Relaxed crystal structures

GaAlTe2 (P-6m2), relaxed in optB86b-vdW:
{"group": "P-6m2", "cell": {"a": 4.096, "c": 17.03}, "sites": [["Ga", "2g", 0, 0, 0.0719], ["Al", "2h", "1/3", "2/3", 0.4247], ["Te", "2g", 0, 0, 0.349], ["Te", "2i", "2/3", "1/3", 0.1474]]}

MgZnTe2 (P3m1), relaxed in optB86b-vdW:
{"group": "P3m1", "cell": {"a": 4.45, "c": 7.155}, "sites": [["Mg", "1c", "2/3", "1/3", 0.137], ["Zn", "1b", "1/3", "2/3", 0.8723], ["Te", "1b", "1/3", "2/3", 0.2678], ["Te", "1c", "2/3", "1/3", 0.7384]]}

HgMoTe2 (P-6m2), relaxed in optB86b-vdW:
{"group": "P-6m2", "cell": {"a": 3.521, "c": 9.992}, "sites": [["Mo", "1a", 0, 0, 0], ["Hg", "1b", 0, 0, 0.5], ["Te", "2h", "1/3", "2/3", 0.1821]]}

InGaTe2 (P-6m2), relaxed in optB86b-vdW:
{"group": "P-6m2", "cell": {"a": 4.217, "c": 17.271}, "sites": [["Ga", "2g", 0, 0, 0.0712], ["In", "2h", "1/3", "2/3", 0.4193], ["Te", "2g", 0, 0, 0.3345], ["Te", "2i", "2/3", "1/3", 0.1424]]}

GaAlTe2 (P63mc), relaxed in optB86b-vdW:
{"group": "P6_3mc", "cell": {"a": 4.101, "c": 16.902}, "sites": [["Ga", "2a", 0, 0, 0.324], ["Al", "2a", 0, 0, 0.1766], ["Te", "2b", "1/3", "2/3", 0.4006], ["Te", "2b", "1/3", "2/3", 0.1012]]}

SnGeTe2 (Pmn21), relaxed in optB86b-vdW:
{"group": "Pmn2_1", "cell": {"a": 4.312, "b": 11.89, "c": 4.646}, "sites": [["Ge", "2a", 0, 0.8746, 0.09], ["Sn", "2a", 0, 0.362, 0.4099], ["Te", "2a", 0, 0.1045, -0.0178], ["Te", "2a", 0, 0.6123, 0.4612]]}

MoAsTe2 (P-3m1), relaxed in optB86b-vdW:
{"group": "P-3m1", "cell": {"a": 3.546, "c": 18.585}, "sites": [["As", "2d", "1/3", "2/3", 0.0379], ["Mo", "2d", "1/3", "2/3", 0.311], ["Te", "2d", "1/3", "2/3", 0.7865], ["Te", "2d", "1/3", "2/3", 0.5916]]}

GaAlTe2 (Cm), relaxed in optB86b-vdW:
{"group": "Cm", "cell": {"a": 17.647, "b": 4.116, "c": 10.595, "beta": 105.06}, "sites": [["Ga", "2a", 0, 0, 0], ["Ga", "2a", 0.286, 0, 0.8333], ["Ga", "2a", 0.5809, 0, 0.3331], ["Al", "2a", 0.3882, 0, 0.7106], ["Al", "2a", 0.7079, 0, 0.5051], ["Al", "2a", 0.8977, 0, 0.1223], ["Te", "2a", 0.2974, 0, 0.092], ["Te", "2a", 0.2982, 0, 0.4644], ["Te", "2a", 0.5999, 0, 0.0867], ["Te", "2a", 0.6847, 0, 0.7448], ["Te", "2a", 0.9861, 0, 0.3663], ["Te", "2a", 0.9875, 0, 0.7389]]}
